Relaxed point defects in GaNaAs2Ba3Te2 (P21/c)

Each is one defect in a periodic cell, named by the atoms that it adds and removes. Nearby atoms may have rearranged, and its site needn't be the most stable one. Unless it was free, the lattice is the bulk crystal's, which may come from another functional.

One Te vacancy (As16Ba24Ga8Na8Te15, net moment 1 μB), relaxed in r2SCAN+rVV10:
71
Lattice="1.3474 9.5091 -7.947 0 -19.0181 0 -17.4802 -9.5091 7.9288" pbc="T T T"
Na 0.294 -5.862 -7.422
Na 0.299 3.657 -7.417
As -0.979 -10.907 -5.116
As -0.97 -1.396 -5.114
As -0.792 -5.74 -4.722
As -0.79 3.778 -4.72
Te -5.196 -13.102 -4.316
Te -5.191 -8.246 -4.293
Te -5.189 -3.585 -4.339
Te -5.202 1.248 -4.304
Ga -0.371 -12.978 -3.556
Ga -0.364 -3.476 -3.566
Na -0.379 -8.408 -3.441
Na -0.367 1.115 -3.446
Ba -3.3 -10.658 -2.705
Ba -3.302 -1.149 -2.699
Ba -3.27 -15.403 -2.59
Ba -3.269 -5.883 -2.58
Ba -7.656 -13.1 -1.989
Ba -7.766 -8.328 -2.008
Ba -7.698 -3.587 -1.98
Ba -7.76 1.152 -2.009
Ba -12.269 -10.605 -1.44
Ba -12.172 -1.129 -1.408
Ba -12.178 -15.4 -1.283
Ba -12.149 -5.906 -1.294
As -1.658 -12.868 -1.145
As -1.642 -3.357 -1.146
As -1.468 -18.032 -0.754
As -1.468 -8.528 -0.742
Ga -15.091 -17.742 -0.43
Te -5.864 -10.681 -0.356
Ga -15.094 -8.234 -0.409
Te -5.866 -15.532 -0.325
Te -5.866 -6.021 -0.314
Te -5.86 -1.172 -0.343
Te -10.28 -17.816 0.334
Te -10.293 -8.395 0.328
Te -10.278 -3.492 0.301
Ga -1.046 -10.79 0.421
Ga -1.038 -1.281 0.399
As -14.655 -0.986 0.719
As -14.659 -10.506 0.757
As -14.476 -15.66 1.121
As -14.476 -6.15 1.125
Ba -3.969 -13.115 1.268
Ba -3.98 -3.606 1.27
Ba -3.942 -17.895 1.386
Ba -3.944 -8.375 1.387
Ba -8.387 -20.192 1.996
Ba -8.382 -15.468 1.988
Ba -8.338 -10.667 1.994
Ba -8.446 -5.932 1.967
Ba -12.92 -13.124 2.558
Ba -12.866 -3.622 2.567
Ba -12.827 -17.874 2.686
Ba -12.83 -8.349 2.695
Na -15.761 -20.115 3.402
Ga -15.764 -15.536 3.539
Na -15.757 -10.591 3.452
Ga -15.761 -6.01 3.548
Te -10.943 -10.809 4.212
Te -10.964 -20.312 4.339
Te -10.952 -15.404 4.251
Te -10.962 -5.899 4.358
As -15.327 -22.767 4.722
As -15.32 -13.273 4.698
As -15.154 -17.625 5.099
As -15.14 -8.08 5.119
Na -16.45 -22.672 7.404
Na -16.42 -13.163 7.394
